Relaxed point defects in WMo2Te6 (Cmcm)

Each is one defect in a periodic cell, named by the atoms that it adds and removes. Nearby atoms may have rearranged, and its site needn't be the most stable one. Unless it was free, the lattice is the bulk crystal's, which may come from another functional.

W in place of one Te atom (Mo12Te35W7, charge +2), relaxed in r2SCAN+rVV10:
54
Lattice="5.3135 -9.2031 0 5.3135 9.2031 0 0 0 14.1809" pbc="T T T"
Te 3.544 -2.037 1.636
Te 8.856 1.018 1.63
Te 5.353 -5.132 1.683
Te 7.115 -2.066 1.688
Te 1.778 1.085 1.696
Te 5.313 1.069 1.704
Te 7.03 4.077 1.673
Te 5.287 7.127 1.694
W 3.56 4.063 1.857
Mo 7.242 -4.174 3.447
W 5.262 -7.178 3.478
Mo 3.536 -4.054 3.457
Mo 1.801 -1.017 3.464
W 5.3 -1.029 3.468
Mo 8.859 -0.969 3.476
Mo 7.143 2.041 3.478
Mo 3.549 2.214 3.486
W 5.176 5.025 3.461
Te 5.305 -5.124 5.247
Te 3.543 -2.044 5.275
Te 7.1 -2.047 5.251
Te 1.747 1.034 5.265
Te 5.341 1.026 5.259
Te 8.856 1.02 5.327
Te 7.095 4.081 5.266
Te 5.305 7.165 5.254
Te 3.543 4.098 5.478
Te 5.312 -7.15 8.878
Te 3.543 -4.085 8.876
Te 7.074 -4.076 8.86
Te 1.77 -1.013 8.869
Te 5.313 -1.013 8.879
Te 8.854 -1.021 8.87
Te 3.543 2.04 8.864
Te 7.081 2.05 8.867
Te 5.323 5.129 8.867
Mo 3.533 4.093 10.638
W 5.318 -5.109 10.672
Mo 7.084 -2.052 10.674
Mo 3.533 -2.043 10.672
Mo 1.771 1.023 10.674
W 5.31 1.032 10.673
Mo 8.844 1.02 10.668
Mo 7.079 4.083 10.67
W 5.311 7.164 10.67
Te 5.291 5.111 12.448
Te 5.312 -7.151 12.457
Te 3.543 -4.087 12.461
Te 7.109 -4.097 12.464
Te 1.767 -1.014 12.468
Te 5.313 -1.012 12.46
Te 8.856 -1.019 12.461
Te 3.543 2.083 12.459
Te 7.084 2.05 12.465

W in place of one Te atom (Mo12Te35W7, charge -2), relaxed in r2SCAN+rVV10:
54
Lattice="5.3135 -9.2031 0 5.3135 9.2031 0 0 0 14.1809" pbc="T T T"
Te 3.561 -2.104 1.599
Te 7.054 -2.103 1.633
Te 5.318 1.035 1.683
Te 1.771 1.137 1.7
Te 8.87 1.128 1.669
Te 3.583 4.097 1.659
Te 7.051 4.103 1.694
Te 5.314 7.158 1.731
W 5.335 -4.355 2.328
W 5.302 -6.92 3.38
W 5.284 -1.014 3.432
Mo 1.806 -1.007 3.476
Mo 8.845 -0.985 3.478
Mo 3.617 2.132 3.497
Mo 7.061 2.091 3.487
Mo 3.309 -4.064 3.608
Mo 7.372 -4.124 3.615
W 5.297 5.091 3.555
Te 1.733 1.113 5.192
Te 8.915 1.1 5.22
Te 5.316 -4.969 5.257
Te 3.528 -1.971 5.325
Te 7.087 -1.991 5.284
Te 5.326 0.991 5.267
Te 5.316 7.216 5.262
Te 6.996 4.041 5.424
Te 3.652 4.038 5.47
Te 3.543 -4.125 8.811
Te 7.073 -4.12 8.807
Te 1.769 -1.055 8.816
Te 8.856 -1.062 8.822
Te 3.54 1.99 8.826
Te 7.077 1.999 8.827
Te 5.308 -7.193 8.858
Te 5.308 -1.062 8.875
Te 5.31 5.084 8.884
W 5.313 -5.109 10.623
Mo 3.502 -2.11 10.642
Mo 7.105 -2.114 10.641
Mo 1.793 0.956 10.639
W 5.307 1.007 10.643
Mo 8.818 0.963 10.639
Mo 3.477 4.024 10.629
Mo 7.129 4.026 10.633
W 5.318 7.167 10.636
Te 5.31 -7.182 12.406
Te 5.309 -1.066 12.418
Te 3.538 2.001 12.449
Te 5.307 5.077 12.383
Te 3.562 -4.139 12.462
Te 7.061 -4.138 12.46
Te 1.768 -1.059 12.461
Te 8.859 -1.063 12.45
Te 7.079 2.004 12.45

W in place of one Te atom (Mo12Te35W7, charge +1, atomic moments summing to 0.8 μB), relaxed in r2SCAN+rVV10:
54
Lattice="5.3135 -9.2031 0 5.3135 9.2031 0 0 0 14.1809" pbc="T T T"
Te 3.557 -2.036 1.648
Te 8.846 1.015 1.642
Te 5.354 -5.134 1.693
Te 7.116 -2.068 1.697
Te 1.777 1.071 1.696
Te 5.308 1.071 1.705
Te 7.037 4.099 1.673
Te 5.304 7.125 1.69
W 3.53 4.063 1.913
W 5.263 -7.183 3.48
Mo 7.209 -4.156 3.473
Mo 3.547 -4.055 3.464
Mo 1.807 -1.018 3.473
W 5.302 -1.025 3.47
Mo 8.867 -0.98 3.479
Mo 7.132 2.051 3.481
Mo 3.543 2.178 3.494
W 5.197 5.041 3.459
Te 5.302 -5.134 5.26
Te 3.552 -2.043 5.278
Te 7.1 -2.028 5.271
Te 1.741 1.023 5.274
Te 5.348 1.021 5.282
Te 8.846 1.017 5.318
Te 7.093 4.096 5.279
Te 5.315 7.159 5.267
Te 3.546 4.093 5.459
Te 5.31 -7.15 8.869
Te 3.544 -4.086 8.866
Te 7.075 -4.077 8.852
Te 1.771 -1.015 8.859
Te 5.314 -1.012 8.87
Te 8.854 -1.019 8.863
Te 3.542 2.04 8.856
Te 7.082 2.051 8.859
Te 5.322 5.129 8.86
Mo 3.533 4.093 10.633
W 5.318 -5.109 10.663
Mo 7.084 -2.05 10.664
Mo 3.535 -2.042 10.662
Mo 1.77 1.021 10.663
W 5.311 1.032 10.664
Mo 8.844 1.021 10.661
Mo 7.08 4.085 10.662
W 5.312 7.165 10.662
Te 5.293 5.113 12.442
Te 5.313 -7.151 12.45
Te 3.544 -4.085 12.453
Te 7.105 -4.094 12.456
Te 1.77 -1.015 12.459
Te 5.314 -1.012 12.453
Te 8.856 -1.019 12.455
Te 3.542 2.078 12.451
Te 7.082 2.053 12.459

W in place of one Te atom (Mo12Te35W7, charge -1, atomic moments summing to 0.7 μB), relaxed in r2SCAN+rVV10:
54
Lattice="5.3135 -9.2031 0 5.3135 9.2031 0 0 0 14.1809" pbc="T T T"
Te 3.543 -2.1 1.634
Te 7.056 -2.125 1.672
Te 5.317 1.025 1.684
Te 1.766 1.15 1.698
Te 8.865 1.123 1.674
Te 3.59 4.086 1.66
Te 7.051 4.09 1.691
Te 5.313 7.149 1.742
W 5.329 -4.421 2.331
W 5.295 -6.941 3.395
W 5.284 -1.018 3.447
Mo 1.804 -0.984 3.474
Mo 8.835 -0.984 3.478
Mo 3.618 2.121 3.499
Mo 7.055 2.082 3.494
Mo 3.289 -4.061 3.609
Mo 7.38 -4.135 3.615
W 5.304 5.074 3.559
Te 5.309 -4.97 5.249
Te 1.731 1.117 5.203
Te 8.904 1.093 5.228
Te 3.522 -1.972 5.327
Te 7.085 -2.002 5.289
Te 5.321 0.987 5.277
Te 5.313 7.208 5.256
Te 7 4.037 5.432
Te 3.655 4.03 5.471
Te 5.313 -7.187 8.837
Te 3.54 -4.119 8.822
Te 7.085 -4.118 8.817
Te 8.856 -1.051 8.826
Te 1.77 -1.049 8.823
Te 3.544 2.003 8.832
Te 7.081 2.006 8.828
Te 5.312 -1.055 8.855
Te 5.314 5.095 8.852
W 5.313 -5.133 10.616
Mo 3.519 -2.091 10.636
Mo 7.096 -2.095 10.634
Mo 1.777 0.978 10.633
W 5.312 0.996 10.638
Mo 8.841 0.982 10.633
Mo 3.521 4.047 10.626
Mo 7.096 4.044 10.627
W 5.314 7.148 10.632
Te 5.314 -7.175 12.415
Te 3.552 -4.134 12.434
Te 7.074 -4.133 12.436
Te 1.768 -1.051 12.443
Te 5.312 -1.059 12.42
Te 8.858 -1.053 12.437
Te 3.542 2.014 12.431
Te 7.085 2.015 12.435
Te 5.313 5.089 12.405

Mo in place of one Te atom (Mo13Te35W6, charge +2), relaxed in r2SCAN+rVV10:
54
Lattice="5.3135 -9.2031 0 5.3135 9.2031 0 0 0 14.1809" pbc="T T T"
Te 3.543 -2.041 1.639
Te 8.853 1.008 1.634
Te 5.359 -5.137 1.693
Te 7.113 -2.077 1.7
Te 1.78 1.084 1.705
Te 5.309 1.066 1.712
Te 7.018 4.071 1.684
Te 5.281 7.112 1.703
Mo 3.543 4.058 1.828
W 5.255 -7.185 3.485
Mo 7.254 -4.19 3.459
Mo 3.535 -4.058 3.462
Mo 1.8 -1.028 3.471
W 5.294 -1.036 3.478
Mo 8.86 -0.974 3.485
Mo 7.145 2.03 3.486
Mo 3.55 2.23 3.49
W 5.156 5.009 3.471
Te 5.303 -5.13 5.252
Te 7.097 -2.058 5.254
Te 3.54 -2.049 5.283
Te 1.751 1.03 5.263
Te 5.335 1.023 5.26
Te 8.855 1.013 5.339
Te 7.091 4.076 5.267
Te 5.305 7.151 5.256
Te 3.541 4.09 5.502
Te 5.315 -7.151 8.879
Te 3.546 -4.085 8.878
Te 7.076 -4.077 8.863
Te 1.774 -1.014 8.871
Te 5.316 -1.013 8.88
Te 8.857 -1.021 8.871
Te 3.545 2.038 8.866
Te 7.084 2.049 8.868
Te 5.326 5.129 8.868
Mo 3.536 4.092 10.639
W 5.318 -5.11 10.673
Mo 7.087 -2.052 10.675
Mo 3.536 -2.043 10.675
Mo 1.773 1.022 10.675
W 5.313 1.03 10.675
Mo 8.847 1.02 10.669
Mo 7.083 4.083 10.671
W 5.314 7.164 10.671
Te 5.296 5.112 12.448
Te 5.314 -7.152 12.459
Te 3.545 -4.089 12.463
Te 7.11 -4.097 12.464
Te 1.77 -1.015 12.47
Te 5.318 -1.012 12.462
Te 8.858 -1.02 12.462
Te 3.546 2.08 12.46
Te 7.087 2.051 12.467

Mo in place of one Te atom (Mo13Te35W6, charge +1, atomic moments summing to 0.8 μB), loosely relaxed in r2SCAN+rVV10:
54
Lattice="5.3135 -9.2031 0 5.3135 9.2031 0 0 0 14.1809" pbc="T T T"
Te 8.844 1.006 1.632
Te 5.367 -5.15 1.71
Te 7.126 -2.09 1.717
Te 3.56 -2.036 1.652
Te 1.77 1.079 1.715
Te 5.298 1.089 1.732
Te 7.019 4.091 1.684
Te 5.297 7.106 1.702
Mo 3.505 4.054 1.829
W 5.239 -7.203 3.489
Mo 7.241 -4.195 3.495
Mo 3.544 -4.058 3.465
Mo 1.805 -1.029 3.48
W 5.305 -1.031 3.482
Mo 8.868 -0.975 3.484
Mo 7.152 2.04 3.486
Mo 3.524 2.23 3.509
W 5.18 5.022 3.479
Te 5.299 -5.14 5.258
Te 3.552 -2.049 5.281
Te 7.099 -2.044 5.262
Te 1.739 1.015 5.269
Te 5.337 1.025 5.266
Te 8.839 1.008 5.343
Te 7.089 4.093 5.277
Te 5.312 7.146 5.26
Te 3.549 4.088 5.496
Te 5.313 -7.151 8.871
Te 3.547 -4.086 8.868
Te 7.076 -4.078 8.854
Te 1.774 -1.015 8.862
Te 5.317 -1.013 8.871
Te 8.858 -1.021 8.865
Te 3.545 2.039 8.858
Te 7.084 2.05 8.862
Te 5.327 5.129 8.863
Mo 3.536 4.092 10.633
W 5.318 -5.11 10.665
Mo 7.086 -2.051 10.667
Mo 3.539 -2.044 10.665
Mo 1.773 1.021 10.665
W 5.313 1.031 10.667
Mo 8.847 1.02 10.663
Mo 7.085 4.084 10.664
W 5.315 7.164 10.664
Te 5.298 5.111 12.442
Te 5.316 -7.152 12.453
Te 3.547 -4.087 12.459
Te 7.107 -4.095 12.456
Te 1.773 -1.015 12.463
Te 5.318 -1.012 12.456
Te 8.859 -1.021 12.458
Te 3.545 2.077 12.452
Te 7.085 2.051 12.462

Mo in place of one Te atom (Mo13Te35W6, charge -1, atomic moments summing to 0.8 μB), relaxed in r2SCAN+rVV10:
54
Lattice="5.3135 -9.2031 0 5.3135 9.2031 0 0 0 14.1809" pbc="T T T"
Te 3.538 -2.115 1.649
Te 7.076 -2.126 1.674
Te 5.317 1.01 1.706
Te 1.756 1.123 1.708
Te 8.875 1.109 1.689
Te 3.582 4.063 1.667
Te 7.049 4.062 1.684
Te 5.314 7.125 1.76
Mo 5.328 -4.397 2.32
W 5.303 -6.988 3.435
W 5.298 -1.05 3.448
Mo 1.804 -1.007 3.49
Mo 8.837 -1.001 3.493
Mo 3.593 2.099 3.51
Mo 7.069 2.072 3.507
Mo 3.291 -4.114 3.603
Mo 7.367 -4.147 3.613
W 5.308 5.043 3.567
Te 5.312 -5.001 5.249
Te 1.733 1.081 5.233
Te 3.529 -2.017 5.322
Te 7.088 -2.025 5.302
Te 5.319 0.964 5.272
Te 8.905 1.067 5.253
Te 5.314 7.178 5.269
Te 7.001 4.017 5.444
Te 3.643 4.014 5.47
Te 5.312 -7.188 8.832
Te 3.539 -4.119 8.821
Te 7.086 -4.117 8.816
Te 8.856 -1.051 8.824
Te 1.77 -1.049 8.82
Te 3.543 2.004 8.832
Te 7.079 2.006 8.827
Te 5.311 -1.053 8.853
Te 5.313 5.094 8.85
W 5.313 -5.134 10.612
Mo 3.519 -2.089 10.634
Mo 7.095 -2.093 10.633
Mo 1.775 0.978 10.631
W 5.312 0.997 10.637
Mo 8.841 0.983 10.63
Mo 3.521 4.048 10.626
Mo 7.094 4.044 10.627
W 5.314 7.147 10.629
Te 5.313 -7.174 12.412
Te 3.552 -4.133 12.429
Te 7.073 -4.132 12.432
Te 1.767 -1.05 12.441
Te 5.312 -1.058 12.42
Te 8.859 -1.051 12.434
Te 3.541 2.014 12.431
Te 7.085 2.014 12.434
Te 5.312 5.09 12.406
